Relaxed structures from a DFT study of the 1/2⟨111⟩ 71° mixed dislocation in W (Im-3m)

They can include metastable forms and reference structures, such as a clean host or a free molecule. Learned potentials proposed many of the starting structures, and made any amorphous part.

A clean dipole's atoms and cell (W203), relaxed in PBEsol:
203
Lattice="37.532 0 -0.4553 1.2473 31.2353 0.4388 0 0 2.732" pbc="T T T"
W 36.922 8.811 -0.157
W 33.022 10.916 -0.154
W 36.725 13.342 -0.213
W 25.342 1.913 -0.13
W 33.29 2.059 -0.055
W 29.279 4.149 -0.1
W 21.419 4.219 -0.142
W 37.208 4.398 -0.071
W 25.364 6.362 -0.116
W 33.16 6.453 -0.11
W 17.566 6.561 -0.117
W 29.232 8.595 -0.12
W 21.526 8.669 -0.101
W 25.385 10.83 -0.106
W 17.797 11.056 -0.054
W 29.192 13.066 -0.135
W 21.614 13.177 -0.065
W 37.399 0.062 0.009
W 13.908 8.953 -0.039
W 6.756 9.249 0.12
W 10.371 11.446 0.059
W 6.653 13.708 0.132
W 2.994 11.274 0.212
W 26.29 24.372 0.174
W 22.369 26.709 0.159
W 22.564 31.059 0.245
W 3.523 6.745 0.343
W 26.559 28.707 0.285
W 30.724 26.584 0.444
W 30.575 30.957 0.373
W 3.838 2.419 0.469
W 34.691 28.95 0.457
W 7.911 0.322 0.568
W 7.907 4.783 0.565
W 35.303 20.108 0.642
W 34.959 24.602 0.556
W 15.943 0.062 0.672
W 20.04 2.066 0.736
W 11.978 2.424 0.665
W 35.547 11.013 0.735
W 35.432 15.554 0.689
W 31.66 17.626 0.716
W 31.444 22.165 0.695
W 27.98 1.912 0.811
W 24.043 4.155 0.781
W 31.907 4.207 0.823
W 16.131 4.413 0.751
W 27.957 6.356 0.797
W 20.171 6.474 0.792
W 35.771 6.538 0.798
W 12.288 6.76 0.789
W 24.091 8.61 0.802
W 31.803 8.641 0.782
W 16.422 8.842 0.839
W 27.934 10.818 0.79
W 20.313 10.959 0.836
W 24.13 13.098 0.822
W 31.718 13.124 0.751
W 27.918 15.289 0.785
W 24.166 17.6 0.85
W 27.909 19.725 0.783
W 35.968 2.169 0.872
W 12.826 11.303 0.92
W 16.62 13.393 0.892
W 20.399 15.504 0.876
W 16.709 17.959 0.935
W 20.52 20.069 0.919
W 24.368 22.143 0.865
W 9.076 9.259 1.009
W 9.159 13.718 0.997
W 12.926 15.844 0.956
W 9.161 18.182 1.005
W 5.337 20.39 1.029
W 12.977 20.359 0.983
W 1.452 22.524 1.033
W 16.852 22.491 0.982
W 9.16 22.655 1.007
W 20.871 24.581 1.006
W 13.052 24.835 1.013
W 5.264 24.85 1.003
W 1.271 26.945 0.972
W 17.036 26.93 1.043
W 9.16 27.111 1.008
W 5.193 29.272 0.968
W 13.122 29.268 1.047
W 5.451 11.428 1.072
W 1.678 13.476 1.123
W 5.385 15.908 1.051
W 1.591 18.018 1.079
W 25.102 26.576 1.121
W 21.138 28.942 1.104
W 1.912 8.926 1.175
W 25.245 30.956 1.189
W 2.361 4.517 1.311
W 6.278 6.861 1.318
W 29.262 28.709 1.278
W 33.259 31.059 1.316
W 2.561 0.18 1.398
W 6.558 2.53 1.436
W 29.543 24.378 1.396
W 33.46 26.723 1.403
W 37.384 29.07 1.387
W 10.575 0.283 1.526
W 37.805 20.227 1.524
W 33.908 22.314 1.54
W 37.581 24.701 1.461
W 14.682 2.297 1.61
W 10.719 4.663 1.593
W 34.229 13.221 1.635
W 37.92 15.685 1.57
W 34.142 17.763 1.591
W 30.369 19.811 1.642
W 22.698 1.971 1.667
W 30.627 1.967 1.747
W 26.66 4.128 1.707
W 18.784 4.309 1.671
W 34.549 4.294 1.742
W 22.768 6.404 1.702
W 30.556 6.389 1.712
W 14.949 6.658 1.708
W 26.66 8.584 1.707
W 18.968 8.748 1.732
W 34.368 8.716 1.682
W 30.483 10.849 1.685
W 22.843 10.88 1.731
W 26.659 13.057 1.71
W 30.435 15.332 1.663
W 26.66 17.521 1.717
W 26.744 21.979 1.705
W 11.451 9.096 1.849
W 15.3 11.17 1.795
W 19.111 13.279 1.779
W 22.894 15.395 1.759
W 15.421 15.735 1.838
W 19.2 17.846 1.822
W 22.994 19.935 1.794
W 7.911 11.514 1.931
W 11.654 13.638 1.864
W 7.902 15.95 1.929
W 11.69 18.141 1.892
W 15.507 20.28 1.878
W 7.886 20.421 1.924
W 19.397 22.396 1.876
W 4.017 22.598 1.932
W 11.729 22.629 1.912
W 23.532 24.479 1.925
W 15.649 24.765 1.922
W 7.863 24.883 1.917
W 3.913 27.032 1.891
W 11.777 27.084 1.933
W 7.84 29.327 1.903
W 4.376 9.074 2.019
W 4.16 13.613 1.998
W 4.102 18.115 1.963
W 19.689 26.826 1.963
W 23.842 28.815 2.049
W 15.78 29.173 1.978
W 19.877 31.177 2.043
W 0.517 11.132 2.072
W 27.913 26.455 2.15
W 27.909 30.917 2.146
W 0.861 6.637 2.158
W 31.982 28.82 2.246
W 35.953 31.177 2.25
W 5.246 0.282 2.342
W 1.129 2.289 2.257
W 5.096 4.655 2.27
W 36.144 26.842 2.33
W 9.261 2.532 2.429
W 36.43 22.428 2.416
W 32.297 24.495 2.371
W 13.256 0.18 2.469
W 17.369 2.176 2.541
W 9.53 6.866 2.54
W 32.94 15.43 2.542
W 36.627 17.897 2.472
W 32.826 19.966 2.502
W 13.451 4.53 2.555
W 25.4 15.314 2.639
W 29.167 17.531 2.582
W 29.064 21.99 2.594
W 14.137 13.515 2.74
W 17.91 15.619 2.723
W 21.683 17.723 2.706
W 25.449 19.793 2.656
W 10.42 15.925 2.807
W 14.206 18.062 2.78
W 6.628 18.173 2.849
W 18.023 20.182 2.768
W 10.435 20.409 2.82
W 21.912 22.286 2.753
W 6.588 22.644 2.835
W 14.294 22.57 2.815
W 18.254 24.678 2.831
W 2.66 24.786 2.824
W 10.456 24.877 2.831
W 6.541 27.09 2.814
W 2.53 29.18 2.769
W 10.478 29.326 2.844
W 2.88 15.809 2.904
W 2.798 20.323 2.869
W 14.401 27.02 2.856
W 18.451 29.063 2.905

A clean dipole's atoms and cell (W203), relaxed in PBEsol:
203
Lattice="37.5319 0 -0.4553 1.3453 31.2355 0.4733 0 0 2.732" pbc="T T T"
W 18.114 2.173 -0.186
W 37.509 13.338 -0.196
W 26.088 1.909 -0.122
W 30.033 4.147 -0.091
W 22.172 4.214 -0.133
W 26.123 6.358 -0.105
W 33.92 6.451 -0.099
W 18.325 6.557 -0.107
W 29.999 8.592 -0.107
W 22.294 8.664 -0.088
W 37.692 8.807 -0.144
W 26.16 10.826 -0.091
W 33.798 10.914 -0.139
W 29.973 13.063 -0.118
W 26.188 15.309 -0.074
W 34.037 2.057 -0.049
W 14.68 8.953 -0.023
W 18.573 11.053 -0.038
W 22.395 13.172 -0.048
W 7.537 9.24 0.134
W 11.152 11.447 0.076
W 3.774 11.266 0.229
W 7.438 13.703 0.15
W 27.124 24.371 0.213
W 23.198 26.704 0.193
W 27.394 28.703 0.324
W 23.403 31.054 0.284
W 0.428 4.394 0.392
W 4.279 6.739 0.351
W 31.414 30.956 0.412
W 0.606 0.057 0.466
W 4.582 2.413 0.47
W 31.554 26.584 0.48
W 35.524 28.949 0.492
W 8.65 0.318 0.567
W 8.652 4.778 0.566
W 35.777 24.6 0.584
W 16.682 0.059 0.673
W 20.786 2.061 0.743
W 12.722 2.423 0.667
W 36.22 15.552 0.708
W 32.453 17.627 0.737
W 36.102 20.106 0.665
W 32.244 22.168 0.717
W 28.727 1.91 0.819
W 24.796 4.151 0.791
W 32.661 4.205 0.832
W 16.882 4.41 0.759
W 28.717 6.354 0.809
W 20.93 6.469 0.803
W 36.531 6.535 0.809
W 13.041 6.759 0.797
W 24.858 8.606 0.815
W 32.571 8.639 0.796
W 28.709 10.815 0.805
W 36.323 11.009 0.751
W 24.912 13.093 0.839
W 32.5 13.123 0.768
W 28.706 15.286 0.804
W 28.706 19.723 0.805
W 36.714 2.166 0.877
W 17.192 8.84 0.853
W 21.088 10.955 0.852
W 13.606 11.305 0.938
W 17.403 13.391 0.91
W 21.187 15.499 0.895
W 24.959 17.594 0.87
W 21.319 20.063 0.942
W 25.168 22.133 0.886
W 9.857 9.26 1.022
W 9.944 13.716 1.015
W 13.716 15.843 0.976
W 17.504 17.957 0.957
W 9.957 18.179 1.027
W 13.78 20.357 1.007
W 17.662 22.489 1.007
W 9.97 22.652 1.033
W 21.691 24.577 1.034
W 6.081 24.846 1.03
W 13.87 24.833 1.04
W 2.095 26.941 1.003
W 9.984 27.107 1.037
W 6.024 29.267 1
W 6.232 11.42 1.089
W 2.462 13.47 1.141
W 6.174 15.903 1.071
W 2.386 18.014 1.101
W 6.14 20.386 1.053
W 2.261 22.519 1.058
W 17.862 26.928 1.074
W 21.971 28.937 1.139
W 13.953 29.266 1.079
W 2.684 8.919 1.189
W 25.932 26.571 1.158
W 26.084 30.952 1.228
W 3.111 4.511 1.317
W 7.027 6.857 1.321
W 30.096 28.709 1.316
W 3.3 0.174 1.399
W 7.301 2.524 1.437
W 30.371 24.376 1.432
W 34.287 26.722 1.436
W 38.215 29.067 1.421
W 34.098 31.058 1.354
W 11.314 0.28 1.524
W 38.398 24.697 1.489
W 15.426 2.295 1.614
W 11.465 4.662 1.595
W 34.935 17.763 1.612
W 34.713 22.313 1.564
W 23.445 1.967 1.674
W 27.413 4.125 1.716
W 19.536 4.305 1.679
W 23.528 6.399 1.713
W 31.316 6.387 1.723
W 15.706 6.656 1.719
W 27.428 8.581 1.72
W 19.736 8.744 1.746
W 35.137 8.713 1.695
W 31.258 10.846 1.7
W 23.618 10.875 1.746
W 27.44 13.053 1.727
W 35.012 13.219 1.652
W 31.223 15.33 1.682
W 27.454 17.517 1.738
W 31.166 19.813 1.664
W 27.54 21.972 1.731
W 31.374 1.966 1.753
W 35.302 4.292 1.75
W 16.078 11.169 1.811
W 19.894 13.276 1.796
W 23.681 15.39 1.777
W 19.994 17.842 1.843
W 23.792 19.927 1.816
W 12.229 9.1 1.867
W 8.692 11.51 1.948
W 12.439 13.639 1.883
W 16.21 15.734 1.858
W 8.691 15.947 1.949
W 12.486 18.139 1.914
W 16.309 20.278 1.901
W 8.689 20.417 1.948
W 20.205 22.393 1.901
W 12.539 22.626 1.938
W 8.68 24.879 1.944
W 4.737 27.027 1.921
W 8.671 29.323 1.934
W 5.153 9.065 2.036
W 4.944 13.606 2.016
W 1.177 15.681 2.044
W 4.898 18.11 1.985
W 1.075 20.223 2.002
W 4.827 22.593 1.957
W 24.357 24.474 1.956
W 16.467 24.763 1.95
W 20.515 26.822 1.994
W 12.602 27.082 1.962
W 16.612 29.171 2.01
W 1.295 11.126 2.088
W 24.676 28.809 2.086
W 20.715 31.173 2.08
W 1.621 6.633 2.169
W 28.745 26.454 2.187
W 28.748 30.914 2.187
W 5.984 0.276 2.341
W 1.874 2.284 2.261
W 5.844 4.649 2.273
W 32.815 28.82 2.283
W 36.791 31.175 2.287
W 10.004 2.53 2.429
W 37.237 22.426 2.441
W 33.119 24.493 2.402
W 36.97 26.839 2.361
W 13.994 0.179 2.469
W 10.273 6.862 2.54
W 37.421 17.895 2.493
W 33.623 19.967 2.525
W 14.2 4.529 2.56
W 33.728 15.429 2.561
W 29.96 17.529 2.603
W 29.861 21.993 2.619
W 18.699 15.616 2.742
W 22.476 17.717 2.727
W 26.246 19.785 2.677
W 14.921 13.516 2.758
W 11.21 15.924 2.827
W 15.002 18.06 2.801
W 18.824 20.179 2.791
W 11.238 20.407 2.844
W 22.717 22.279 2.776
W 15.104 22.568 2.84
W 7.365 27.086 2.844
W 3.361 29.176 2.802
W 3.67 15.804 2.924
W 7.424 18.17 2.871
W 3.6 20.319 2.892
W 7.398 22.64 2.86
W 19.073 24.675 2.859
W 3.478 24.782 2.852
W 11.274 24.875 2.858
W 15.225 27.018 2.886
W 19.284 29.06 2.939
W 11.309 29.323 2.875
